Relaxed structures: P4/nmm LaOCl(001) on I-42d AgGaS2(101)

4 cells of LaOCl(001) on 2 of AgGaS2(101), with [110] along [010]; the film is strained by +1.8% and −1.1% in the plane and −0.1% along its normal. The learned potential PET-MAD placed the film on the substrate, for up to three pairs of terminations. DFT then relaxed up to 6 Å on each side of the interface, with the rest of the substrate held and the rest of the film rigid, and the same atoms of each slab alone.

The interface (20 Ag, 24 Cl, 20 Ga, 24 La, 24 O and 40 S atoms), relaxed in r2SCAN+rVV10:
152
Lattice="5.7346 0 0 0 11.8003 0 0 0 60.48" pbc="T T F"
S 4.384 3.413 7.67
S 1.516 9.313 7.67
S 1.589 1.16 8.466
S 4.456 7.06 8.466
Ga 5.394 5.062 8.681
Ga 2.527 10.963 8.681
Ga 2.873 2.864 9.236
Ga 0.005 8.764 9.236
S 1.555 4.713 9.796
S 4.422 10.613 9.796
Ag 0.126 0.816 10.505
Ag 2.994 6.716 10.505
S 4.058 2.475 11.175
S 1.191 8.375 11.175
Ag 5.728 4.291 11.769
Ag 2.861 10.191 11.769
S 1.434 0.329 12.623
S 4.301 6.229 12.623
Ga 2.867 2.046 13.06
Ga 0 7.947 13.06
S 1.651 3.87 13.686
S 4.518 9.77 13.686
Ga 2.867 5.693 14.313
Ga 0 11.593 14.313
S 4.301 1.511 14.749
S 1.434 7.411 14.749
Ag 0 3.44 15.566
Ag 2.867 9.34 15.566
S 4.084 5.263 16.192
S 1.216 11.163 16.192
Ag 2.867 1.186 16.819
Ag 0 7.087 16.819
S 1.434 3.115 17.635
S 4.301 9.015 17.635
Ga 2.867 4.833 18.072
Ga 0 10.733 18.072
S 4.518 0.756 18.698
S 1.651 6.657 18.698
Ga 0 2.58 19.325
Ga 2.867 8.48 19.325
S 4.301 4.298 19.761
S 1.434 10.198 19.761
Ag 2.867 0.326 20.578
Ag 0 6.227 20.578
S 1.216 2.15 21.204
S 4.084 8.05 21.204
Ag 2.867 3.973 21.831
Ag 0 9.873 21.831
S 4.301 0.002 22.647
S 1.434 5.902 22.647
Ga 0 1.72 23.084
Ga 2.867 7.62 23.084
S 4.518 3.543 23.71
S 1.651 9.443 23.71
Ga 0 5.367 24.337
Ga 2.867 11.267 24.337
S 1.434 1.184 24.773
S 4.301 7.085 24.773
Ag 2.867 3.113 25.589
Ag 0 9.014 25.589
S 1.216 4.937 26.216
S 4.084 10.837 26.216
Ag 2.818 6.793 26.812
Ag 0.07 0.805 26.89
S 4.321 2.753 27.636
S 1.424 8.717 27.672
Ga 5.724 4.477 28.074
Ga 2.888 10.401 28.114
S 4.526 6.335 28.631
S 1.702 0.435 28.793
Ga 2.96 2.28 29.406
Ga 0.054 8.09 29.406
S 1.511 4.037 29.713
S 4.4 9.924 29.788
Ag 2.688 6.243 30.238
Ag 5.482 0.409 30.31
Ag 2.716 8.949 31.161
S 3.784 1.829 31.426
Ag 0.063 3.106 31.412
S 0.851 7.453 31.378
Cl 1.603 3.273 33.743
Cl 4.516 6.05 33.791
Cl 4.787 0.054 33.907
Cl 1.939 9.28 33.913
La 1.803 0.224 35.234
La 4.642 3.198 35.176
La 1.777 6.137 35.176
La 4.674 9.112 35.24
O 0.355 1.728 36.404
O 3.22 1.73 36.378
O 0.333 4.667 36.395
O 3.191 4.657 36.391
O 0.364 7.607 36.385
O 3.222 7.606 36.407
O 0.387 10.56 36.471
O 3.251 10.571 36.475
La 4.67 0.256 37.629
La 1.776 3.195 37.61
La 4.646 6.135 37.598
La 1.806 9.078 37.64
Cl 1.792 0.24 38.95
Cl 4.659 3.19 38.95
Cl 1.792 6.14 38.95
Cl 4.659 9.09 38.95
Cl 4.658 0.239 40.747
Cl 1.791 3.189 40.747
Cl 4.658 6.139 40.747
Cl 1.791 9.089 40.747
La 1.79 0.24 42.081
La 4.657 3.19 42.081
La 1.79 6.14 42.081
La 4.657 9.09 42.081
O 0.357 1.716 43.289
O 3.222 1.715 43.288
O 0.355 4.665 43.288
O 3.224 4.666 43.289
O 0.357 7.616 43.289
O 3.222 7.615 43.288
O 0.355 10.565 43.288
O 3.224 10.566 43.289
La 4.658 0.242 44.495
La 1.79 3.192 44.495
La 4.658 6.142 44.495
La 1.79 9.092 44.495
Cl 1.792 0.24 45.829
Cl 4.659 3.19 45.829
Cl 1.792 6.14 45.829
Cl 4.659 9.09 45.829
Cl 4.658 0.239 47.627
Cl 1.791 3.189 47.627
Cl 4.658 6.139 47.627
Cl 1.791 9.089 47.627
La 1.793 0.241 48.978
La 4.66 3.191 48.978
La 1.793 6.141 48.978
La 4.66 9.092 48.978
O 0.36 1.714 50.181
O 3.228 1.716 50.178
O 0.361 4.666 50.178
O 3.228 4.664 50.181
O 0.36 7.614 50.181
O 3.228 7.616 50.178
O 0.361 10.566 50.178
O 3.228 10.564 50.181
La 4.661 0.243 51.385
La 1.794 3.193 51.385
La 4.661 6.143 51.385
La 1.794 9.093 51.385
Cl 1.793 0.235 52.797
Cl 4.66 3.185 52.797
Cl 1.793 6.135 52.797
Cl 4.66 9.085 52.797

The strained slab of P4/nmm LaOCl(001) alone (24 Cl, 24 La and 24 O atoms), relaxed in r2SCAN+rVV10:
72
Lattice="5.7346 0 0 0 11.8003 0 0 0 33.6" pbc="T T F"
Cl 4.66 0.231 7.317
Cl 1.793 3.183 7.317
Cl 4.66 6.133 7.317
Cl 1.792 9.085 7.317
La 1.792 0.236 8.714
La 4.66 3.187 8.714
La 1.792 6.136 8.714
La 4.66 9.088 8.714
O 0.359 1.71 9.92
O 3.226 1.71 9.921
O 0.359 4.66 9.92
O 3.226 4.66 9.92
O 0.359 7.61 9.921
O 3.226 7.61 9.92
O 0.359 10.56 9.92
O 3.226 10.56 9.92
La 4.66 0.237 11.127
La 1.793 3.186 11.126
La 4.66 6.136 11.126
La 1.792 9.085 11.127
Cl 1.792 0.234 12.463
Cl 4.659 3.184 12.463
Cl 1.792 6.134 12.463
Cl 4.659 9.084 12.463
Cl 4.659 0.233 14.261
Cl 1.791 3.183 14.261
Cl 4.659 6.133 14.261
Cl 1.791 9.083 14.261
La 1.79 0.234 15.594
La 4.658 3.184 15.594
La 1.79 6.134 15.594
La 4.658 9.084 15.594
O 0.358 1.71 16.802
O 3.223 1.709 16.801
O 0.355 4.659 16.801
O 3.225 4.66 16.802
O 0.358 7.61 16.802
O 3.223 7.609 16.801
O 0.355 10.559 16.801
O 3.225 10.56 16.802
La 4.658 0.236 18.009
La 1.791 3.186 18.009
La 4.658 6.136 18.009
La 1.791 9.086 18.009
Cl 1.792 0.234 19.342
Cl 4.659 3.184 19.342
Cl 1.792 6.134 19.342
Cl 4.659 9.084 19.342
Cl 4.659 0.233 21.14
Cl 1.791 3.183 21.14
Cl 4.659 6.133 21.14
Cl 1.791 9.083 21.14
La 1.794 0.235 22.491
La 4.661 3.185 22.491
La 1.794 6.135 22.491
La 4.661 9.085 22.491
O 0.361 1.708 23.694
O 3.229 1.709 23.691
O 0.361 4.66 23.691
O 3.228 4.658 23.694
O 0.361 7.608 23.694
O 3.229 7.609 23.691
O 0.361 10.56 23.691
O 3.228 10.558 23.694
La 4.662 0.236 24.898
La 1.794 3.187 24.898
La 4.662 6.136 24.898
La 1.794 9.087 24.898
Cl 1.794 0.229 26.311
Cl 4.661 3.179 26.311
Cl 1.794 6.129 26.311
Cl 4.661 9.079 26.311

The interface (20 Ag, 24 Cl, 20 Ga, 24 La, 24 O and 40 S atoms), relaxed in r2SCAN+rVV10:
152
Lattice="5.7346 0 0 0 11.8003 0 0 0 60.48" pbc="T T F"
S 0.87 5.686 7.752
S 3.737 11.586 7.752
Ag 2.686 4.28 8.212
Ag 5.554 10.181 8.212
Ag 5.454 1.109 8.996
Ag 2.586 7.009 8.996
S 4.417 3.369 9.526
S 1.55 9.27 9.526
Ga 0.081 5.209 9.789
Ga 2.948 11.109 9.789
S 1.679 1.091 10.516
S 4.546 6.991 10.516
Ga 2.863 2.936 11.169
Ga 5.731 8.836 11.169
S 1.426 4.65 11.586
S 4.293 10.55 11.586
Ag 0.019 0.664 12.391
Ag 2.886 6.564 12.391
S 4.084 2.476 13.033
S 1.216 8.376 13.033
Ag 0 4.3 13.66
Ag 2.867 10.2 13.66
S 1.434 0.329 14.476
S 4.301 6.229 14.476
Ga 2.867 2.046 14.913
Ga 0 7.947 14.913
S 1.651 3.87 15.539
S 4.518 9.77 15.539
Ga 2.867 5.693 16.166
Ga 0 11.593 16.166
S 4.301 1.511 16.602
S 1.434 7.411 16.602
Ag 0 3.44 17.419
Ag 2.867 9.34 17.419
S 4.084 5.263 18.045
S 1.216 11.163 18.045
Ag 2.867 1.186 18.672
Ag 0 7.087 18.672
S 1.434 3.115 19.488
S 4.301 9.015 19.488
Ga 2.867 4.833 19.925
Ga 0 10.733 19.925
S 4.518 0.756 20.551
S 1.651 6.657 20.551
Ga 0 2.58 21.178
Ga 2.867 8.48 21.178
S 4.301 4.298 21.614
S 1.434 10.198 21.614
Ag 2.867 0.326 22.431
Ag 0 6.227 22.431
S 1.216 2.15 23.057
S 4.084 8.05 23.057
Ag 2.867 3.973 23.684
Ag 0 9.873 23.684
S 4.301 0.002 24.5
S 1.434 5.902 24.5
Ga 0 1.72 24.937
Ga 2.867 7.62 24.937
S 4.518 3.543 25.563
S 1.651 9.443 25.563
Ga 0 5.367 26.19
Ga 2.867 11.267 26.19
S 1.48 1.222 26.609
S 4.3 7.081 26.639
Ag 2.946 3.137 27.55
Ag 0.051 8.997 27.492
S 1.231 4.948 28.033
S 4.002 10.738 28.095
Ag 0.119 0.515 28.596
Ag 2.999 6.655 28.795
S 4.548 2.612 29.441
S 1.456 8.583 29.561
Ga 0.047 4.529 29.952
Ga 2.814 10.389 30.029
Ga 2.591 2.305 30.432
S 1.547 0.363 30.671
S 4.494 6.189 30.775
Ga 5.515 8.171 30.994
S 1.735 4.076 31.365
S 4.204 9.819 31.704
Cl 0.559 8.146 33.389
Cl 2.933 0.072 33.858
Cl 5.719 2.698 33.861
Cl 3.094 5.678 33.935
La 3.042 8.633 35.082
La 0.13 11.706 35.126
La 2.999 2.776 35.196
La 0.162 5.65 35.159
O 1.576 10.115 36.247
O 4.47 10.124 36.243
O 1.597 7.209 36.33
O 4.49 7.217 36.315
O 1.545 1.286 36.407
O 4.429 1.278 36.416
O 1.569 4.234 36.402
O 4.448 4.235 36.422
La 3.024 5.735 37.548
La 0.166 8.675 37.52
La 3.002 11.582 37.515
La 0.132 2.76 37.619
Cl 3.014 2.762 38.889
Cl 0.147 5.712 38.889
Cl 3.014 8.662 38.889
Cl 0.147 11.612 38.889
Cl 0.146 2.761 40.686
Cl 3.013 5.712 40.686
Cl 0.146 8.662 40.686
Cl 3.013 11.612 40.686
La 3.012 2.762 42.02
La 0.145 5.712 42.02
La 3.012 8.662 42.02
La 0.145 11.612 42.02
O 1.577 1.287 43.227
O 4.447 1.288 43.227
O 1.579 4.238 43.227
O 4.444 4.237 43.227
O 1.577 7.187 43.227
O 4.447 7.188 43.227
O 1.579 10.138 43.227
O 4.444 10.137 43.227
La 0.146 2.764 44.434
La 3.013 5.714 44.434
La 0.146 8.664 44.434
La 3.013 11.614 44.434
Cl 3.014 2.762 45.768
Cl 0.147 5.712 45.768
Cl 3.014 8.662 45.768
Cl 0.147 11.612 45.768
Cl 0.146 2.761 47.565
Cl 3.013 5.712 47.565
Cl 0.146 8.662 47.565
Cl 3.013 11.612 47.565
La 3.016 2.764 48.916
La 0.148 5.714 48.916
La 3.016 8.664 48.916
La 0.148 11.614 48.916
O 1.583 1.288 50.116
O 4.45 1.286 50.119
O 1.583 4.236 50.119
O 4.451 4.238 50.116
O 1.583 7.188 50.116
O 4.45 7.186 50.119
O 1.583 10.136 50.119
O 4.451 10.138 50.116
La 0.149 2.765 51.323
La 3.016 5.715 51.323
La 0.149 8.665 51.323
La 3.016 11.615 51.323
Cl 3.015 2.757 52.736
Cl 0.148 5.707 52.736
Cl 3.015 8.658 52.736
Cl 0.148 11.608 52.736
